Relaxed structures from a DFT study of Te on N's site at the prismatic stacking fault on (11-20) in GaN (P63mc)

They can include metastable forms and reference structures, such as a clean host or a free molecule. Learned potentials proposed many of the starting structures, and made any amorphous part.

A guest at one site (Ga120N119Te, charge +1), relaxed in r2SCAN:
240
Lattice="10.3685 0 0 0 11.0286 0 -2.5921 0 24.0629" pbc="T T T"
Ga 0.023 0.917 0.731
Te 3.282 0.925 0.731
Ga 5.731 0.916 0.731
N 8.41 0.919 0.731
N 0.634 4.589 0.731
Ga 2.582 4.58 0.731
N 5.795 4.576 0.731
Ga 7.751 4.602 0.731
Ga -0.012 6.431 0.731
N 3.216 6.415 0.731
Ga 5.17 6.422 0.731
N 8.403 6.436 0.731
Ga 2.428 9.678 0.731
N 0.537 10.037 0.731
N 5.93 10.034 0.731
Ga 7.874 10.038 0.731
Ga -0.033 3.73 2.341
Ga 5.19 3.676 2.348
N 8.407 3.721 2.333
N 0.632 7.326 2.337
N 5.81 7.331 2.329
Ga 7.76 7.332 2.337
Ga 5.19 9.173 2.325
N 0.537 1.866 2.387
N 5.93 1.867 2.389
Ga 7.873 1.87 2.389
N 3.221 3.763 2.399
Ga 2.586 7.266 2.375
N 3.222 9.094 2.374
Ga -0.032 9.153 2.376
N 8.408 9.166 2.364
Ga 2.425 2.047 2.712
Ga 5.191 0.928 3.941
N 0.634 4.6 3.944
N 5.814 4.595 3.938
Ga 7.761 4.605 3.946
Ga -0.018 6.434 3.947
Ga 5.186 6.434 3.943
N 8.403 6.437 3.934
N 0.637 10.103 3.928
Ga 2.585 10.105 3.939
N 5.796 10.109 3.915
Ga 7.751 10.103 3.939
Ga -0.033 0.896 3.985
N 3.224 0.93 4.04
N 8.408 0.903 3.964
Ga 2.585 4.652 4.006
N 3.237 6.447 3.981
N 0.636 1.838 5.544
N 5.814 1.838 5.535
Ga 7.762 1.845 5.547
Ga -0.011 3.675 5.537
Ga 5.179 3.676 5.537
N 8.407 3.679 5.523
N 0.631 7.356 5.526
N 5.818 7.358 5.524
Ga 7.769 7.362 5.531
Ga -0.009 9.19 5.535
N 3.223 9.209 5.534
Ga 5.174 9.193 5.528
N 8.406 9.198 5.523
Ga 2.587 1.845 5.633
N 3.224 3.68 5.554
Ga 2.583 7.379 5.553
Ga -0.014 0.909 7.132
Ga 5.181 0.909 7.128
N 8.408 0.929 7.122
N 0.633 4.594 7.115
Ga 2.582 4.621 7.136
N 5.819 4.595 7.115
Ga 7.768 4.613 7.114
Ga -0.01 6.426 7.116
Ga 5.177 6.428 7.114
N 8.41 6.444 7.111
N 3.227 6.451 7.124
N 0.633 10.108 7.114
Ga 2.583 10.126 7.129
N 5.819 10.105 7.11
Ga 7.767 10.124 7.115
N 3.234 0.922 7.174
N 0.646 1.842 8.7
N 5.833 1.842 8.699
Ga 2.587 1.868 8.747
Ga 7.773 1.865 8.718
Ga -0.005 3.664 8.714
N 3.24 3.688 8.704
Ga 5.182 3.664 8.714
N 8.423 3.686 8.691
N 0.647 7.354 8.691
Ga 2.589 7.379 8.721
N 5.831 7.354 8.691
Ga 7.773 7.376 8.709
Ga -0.004 9.174 8.712
N 3.24 9.198 8.699
Ga 5.182 9.175 8.711
N 8.423 9.198 8.69
Ga 0.004 0.937 10.257
Ga 5.191 0.939 10.259
N 3.253 0.98 10.275
N 8.433 0.977 10.257
N 0.658 4.548 10.254
N 5.842 4.548 10.256
Ga 2.598 4.591 10.262
Ga 7.781 4.588 10.253
Ga 0.005 6.455 10.253
N 3.25 6.497 10.261
Ga 5.19 6.455 10.255
N 8.433 6.495 10.253
N 0.658 10.058 10.253
Ga 2.599 10.099 10.261
N 5.841 10.059 10.254
Ga 7.781 10.098 10.253
Ga 2.598 0.935 12.111
Ga 7.782 0.936 12.101
N 0.659 0.976 12.093
N 5.843 0.976 12.099
N 3.251 4.548 12.101
N 8.434 4.546 12.095
Ga 0.005 4.588 12.098
Ga 5.191 4.588 12.102
N 0.658 6.495 12.094
Ga 2.598 6.456 12.105
N 5.842 6.495 12.097
Ga 7.782 6.454 12.1
Ga 0.006 10.097 12.099
N 3.25 10.055 12.102
Ga 5.19 10.097 12.102
N 8.434 10.056 12.095
Ga -0.003 1.864 13.632
Ga 5.183 1.863 13.641
Ga 2.591 3.662 13.644
Ga 7.774 3.662 13.64
Ga -0.002 7.377 13.64
Ga 5.183 7.377 13.644
Ga 2.591 9.173 13.647
Ga 7.775 9.174 13.642
N 3.242 1.841 13.661
N 8.425 1.841 13.655
N 0.649 3.684 13.653
N 5.833 3.684 13.659
N 3.242 7.354 13.663
N 8.425 7.354 13.658
N 0.649 9.197 13.656
N 5.833 9.198 13.66
N 0.639 0.928 15.215
Ga 2.587 0.911 15.236
N 5.821 0.929 15.233
Ga 7.768 0.91 15.23
Ga -0.007 4.615 15.228
N 3.229 4.594 15.236
Ga 5.178 4.613 15.238
N 8.413 4.594 15.233
N 0.637 6.444 15.23
Ga 2.587 6.425 15.24
N 5.821 6.444 15.237
Ga 7.769 6.425 15.237
Ga -0.006 10.126 15.232
N 3.229 10.107 15.239
Ga 5.178 10.126 15.238
N 8.413 10.107 15.235
Ga -0.006 1.85 16.783
N 3.23 1.843 16.818
Ga 5.18 1.847 16.812
N 8.411 1.843 16.812
N 0.636 3.684 16.809
Ga 2.589 3.678 16.817
N 5.82 3.683 16.823
Ga 7.771 3.678 16.814
Ga -0.005 7.361 16.809
N 3.228 7.355 16.825
Ga 5.18 7.359 16.82
N 8.412 7.354 16.822
N 0.636 9.193 16.815
Ga 2.588 9.189 16.821
N 5.82 9.195 16.823
Ga 7.771 9.189 16.816
N 0.642 0.914 18.352
Ga 2.592 0.918 18.394
N 5.816 0.921 18.403
Ga 7.765 0.919 18.388
N -1.959 4.6 18.408
Ga -0.007 4.609 18.384
N 3.227 4.601 18.411
Ga 5.178 4.601 18.406
N 0.634 6.442 18.402
Ga 2.587 6.438 18.408
N 5.818 6.437 18.414
Ga 7.769 6.436 18.404
N -1.959 10.113 18.41
Ga -0.007 10.114 18.392
N 3.227 10.111 18.417
Ga 5.178 10.113 18.406
Ga -0.005 1.841 19.893
N -1.956 1.84 19.982
N 3.222 1.84 19.992
Ga 5.17 1.841 19.978
N 0.632 3.676 19.972
Ga 2.586 3.678 19.989
N 5.815 3.675 20.003
Ga 7.765 3.677 19.987
N -1.961 7.358 20
Ga -0.009 7.375 19.973
N 3.226 7.36 20.003
Ga 5.177 7.358 19.994
N 0.631 9.205 19.992
Ga 2.581 9.194 19.999
N 5.814 9.195 20.003
Ga 7.767 9.191 19.989
N 0.632 0.928 21.485
Ga 7.744 0.896 21.539
Ga -0.007 4.65 21.519
N 0.645 6.445 21.544
Ga 2.599 0.929 21.585
N 5.816 0.901 21.561
N -1.959 4.601 21.58
N 3.222 4.596 21.587
Ga 5.169 4.604 21.578
Ga 2.594 6.435 21.583
N 5.811 6.435 21.59
Ga 7.758 6.434 21.577
N -1.955 10.104 21.596
Ga -0.007 10.103 21.586
N 3.204 10.109 21.61
Ga 5.159 10.101 21.586
Ga -0.167 2.046 22.813
N -2.055 1.866 23.138
N 3.338 1.867 23.137
Ga 5.281 1.869 23.135
N 0.629 3.762 23.126
Ga 7.745 9.153 23.148
Ga 2.598 3.676 23.177
N 5.815 3.72 23.192
Ga 7.744 3.73 23.183
N -1.96 7.326 23.188
Ga -0.007 7.265 23.15
N 3.218 7.331 23.197
Ga 5.168 7.331 23.188
N 0.63 9.094 23.151
Ga 2.598 9.173 23.2
N 5.816 9.165 23.162

A guest at one site (Ga120N119Te, charge +1), relaxed in r2SCAN:
240
Lattice="10.3685 0 0 0 11.0286 0 -2.5921 0 24.0629" pbc="T T T"
Ga 5.189 0.9 0.734
N 8.407 6.476 0.742
N 0.632 10.082 0.746
N 5.809 10.087 0.738
Ga 7.759 10.087 0.747
N 3.221 0.821 0.783
Ga -0.033 0.881 0.786
N 8.407 0.893 0.773
N 0.537 4.622 0.796
N 5.93 4.623 0.798
Ga 7.872 4.626 0.799
Ga 5.189 6.432 0.758
Ga -0.034 6.486 0.751
N 3.221 6.518 0.808
Ga 2.585 10.021 0.784
Ga 2.424 4.803 1.121
N 0.636 1.832 2.338
Ga 2.584 1.831 2.348
N 5.795 1.837 2.325
Ga 7.75 1.829 2.348
Ga 5.191 3.685 2.35
N 5.813 7.352 2.348
N 8.402 9.192 2.344
Ga -0.033 3.652 2.394
N 3.223 3.684 2.45
N 8.407 3.658 2.374
N 0.633 7.357 2.353
Ga 2.584 7.407 2.415
Ga 7.761 7.36 2.355
Ga -0.019 9.19 2.356
N 3.236 9.202 2.39
Ga 5.185 9.191 2.352
Ga -0.01 0.918 3.944
N 3.222 0.934 3.942
Ga 5.173 0.921 3.936
N 8.405 0.923 3.931
N 5.813 4.595 3.943
Ga -0.012 6.432 3.946
Ga 5.178 6.434 3.946
N 8.407 6.432 3.931
N 0.63 10.113 3.934
N 5.817 10.116 3.932
Ga 7.768 10.116 3.94
N 0.635 4.595 3.951
Ga 2.586 4.598 4.042
Ga 7.761 4.599 3.956
N 3.223 6.433 3.962
Ga 2.582 10.132 3.962
N 0.632 1.84 5.524
Ga 2.585 1.844 5.542
N 5.818 1.837 5.52
Ga 7.769 1.843 5.529
Ga -0.012 3.674 5.546
Ga 5.183 3.673 5.542
N 8.407 3.68 5.533
N 0.633 7.355 5.526
N 5.818 7.355 5.525
Ga 7.77 7.36 5.528
Ga -0.008 9.19 5.53
N 3.226 9.201 5.534
Ga 5.179 9.193 5.528
N 8.409 9.195 5.521
N 3.234 3.672 5.584
Ga 2.585 7.367 5.55
Ga -0.009 0.909 7.112
N 3.228 0.927 7.119
Ga 5.177 0.909 7.11
N 8.411 0.928 7.11
N 0.634 4.594 7.119
Ga 2.583 4.615 7.147
N 5.821 4.594 7.118
Ga 7.768 4.613 7.117
Ga -0.009 6.426 7.113
N 3.228 6.446 7.124
Ga 5.177 6.426 7.114
N 8.411 6.445 7.11
N 0.635 10.106 7.11
Ga 2.584 10.127 7.12
N 5.82 10.106 7.11
Ga 7.768 10.125 7.109
N 0.647 1.838 8.688
N 5.831 1.838 8.688
Ga 2.59 1.861 8.712
Ga 7.773 1.86 8.706
Ga -0.005 3.659 8.71
N 3.242 3.681 8.709
Ga 5.183 3.66 8.712
N 8.423 3.682 8.691
N 0.648 7.356 8.688
Ga 2.589 7.38 8.716
N 5.832 7.355 8.69
Ga 7.773 7.377 8.706
Ga -0.004 9.176 8.705
N 3.24 9.199 8.694
Ga 5.182 9.176 8.707
N 8.423 9.198 8.687
Ga 0.005 0.937 10.247
Ga 5.19 0.937 10.249
N 8.433 0.978 10.25
N 0.658 4.547 10.248
Ga 7.781 4.586 10.248
Ga 0.005 6.455 10.246
Ga 5.19 6.454 10.25
N 8.433 6.494 10.249
N 0.657 10.058 10.249
Ga 7.781 10.098 10.247
N 3.25 0.977 10.255
N 5.842 4.546 10.253
Ga 2.598 4.585 10.26
N 3.25 6.494 10.257
Ga 2.598 10.099 10.252
N 5.842 10.058 10.251
Ga 2.598 0.937 12.098
Ga 7.781 0.937 12.094
N 0.658 0.977 12.089
N 5.841 0.978 12.093
N 3.251 4.548 12.097
N 8.433 4.545 12.089
Ga 0.004 4.585 12.084
Ga 5.19 4.586 12.095
N 0.657 6.494 12.088
Ga 2.598 6.455 12.098
N 5.842 6.494 12.094
Ga 7.781 6.454 12.093
Ga 0.005 10.099 12.091
N 3.25 10.058 12.095
Ga 5.19 10.099 12.096
N 8.433 10.058 12.091
Ga -0.003 1.861 13.631
Ga 5.181 1.861 13.637
N 0.649 3.68 13.635
Ga 2.59 3.66 13.635
Ga 7.772 3.659 13.63
Ga -0.003 7.38 13.628
Ga 5.182 7.378 13.638
N 0.648 9.198 13.65
Ga 2.59 9.176 13.639
Ga 7.773 9.175 13.636
N 3.239 1.838 13.658
N 8.423 1.838 13.654
N 5.831 3.682 13.652
N 3.24 7.355 13.657
N 8.423 7.355 13.653
N 5.831 9.199 13.656
N 0.635 0.927 15.225
Ga 2.584 0.909 15.235
N 5.819 0.928 15.233
Ga 7.767 0.909 15.23
Ga -0.01 4.615 15.197
N 3.229 4.594 15.228
Ga 5.176 4.613 15.226
N 8.41 4.594 15.222
N 0.635 6.445 15.219
Ga 2.585 6.426 15.231
N 5.819 6.445 15.233
Ga 7.767 6.426 15.228
Ga -0.009 10.126 15.224
N 3.228 10.107 15.235
Ga 5.176 10.125 15.234
N 8.411 10.106 15.232
Ga -0.008 1.844 16.801
N 3.226 1.837 16.824
Ga 5.177 1.843 16.814
N 8.408 1.839 16.818
N 0.641 3.672 16.76
Ga 2.591 3.673 16.803
N 5.815 3.68 16.811
Ga 7.764 3.674 16.796
Ga -0.008 7.367 16.793
N 3.226 7.356 16.819
Ga 5.178 7.36 16.815
N 8.409 7.354 16.816
N 0.634 9.201 16.81
Ga 2.587 9.193 16.817
N 5.817 9.195 16.822
Ga 7.768 9.19 16.813
Ga -0.006 4.598 18.302
N 0.63 0.934 18.402
Ga 2.58 0.921 18.408
N 5.813 0.923 18.412
Ga 7.766 0.919 18.399
N -1.957 4.595 18.391
N 3.221 4.595 18.402
Ga 5.169 4.599 18.388
N 0.631 6.433 18.381
Ga 2.586 6.434 18.398
N 5.814 6.433 18.412
Ga 7.764 6.432 18.396
N -1.962 10.113 18.409
Ga -0.01 10.132 18.382
N 3.225 10.116 18.413
Ga 5.176 10.116 18.404
N 0.631 3.684 19.894
Ga 7.743 3.653 19.949
Ga -0.008 7.407 19.928
N -1.956 1.831 20.005
Ga -0.008 1.831 19.995
N 3.203 1.837 20.019
Ga 5.158 1.829 19.995
Ga 2.599 3.685 19.994
N 5.815 3.658 19.969
N -1.959 7.357 19.989
N 3.221 7.352 19.997
Ga 5.168 7.36 19.988
N 0.644 9.202 19.953
Ga 2.593 9.191 19.992
N 5.81 9.192 19.999
Ga 7.758 9.19 19.987
Ga -0.168 4.803 21.222
N -2.056 4.622 21.547
N 3.338 4.623 21.546
Ga 5.28 4.626 21.545
N 0.628 6.518 21.535
N 0.629 0.821 21.56
Ga 2.597 0.9 21.61
N 5.815 0.893 21.571
Ga 7.744 0.881 21.557
Ga 2.597 6.432 21.586
N 5.814 6.476 21.601
Ga 7.743 6.486 21.592
Ga -0.007 10.021 21.559
N -1.961 10.082 21.597
N 3.217 10.087 21.606
Ga 5.167 10.088 21.597
Ga -0.165 1.405 23.203
N -2.055 1.765 23.203
N 3.337 1.762 23.203
Ga 5.281 1.765 23.203
Te 0.689 3.68 23.203
Ga 3.138 3.673 23.204
N 5.817 3.675 23.203
Ga 7.799 3.673 23.203
N -1.959 7.345 23.203
Ga -0.011 7.335 23.203
N 3.202 7.332 23.203
Ga 5.158 7.358 23.203
N 0.623 9.171 23.203
Ga 2.577 9.178 23.203
N 5.81 9.192 23.203
Ga 7.764 9.188 23.203
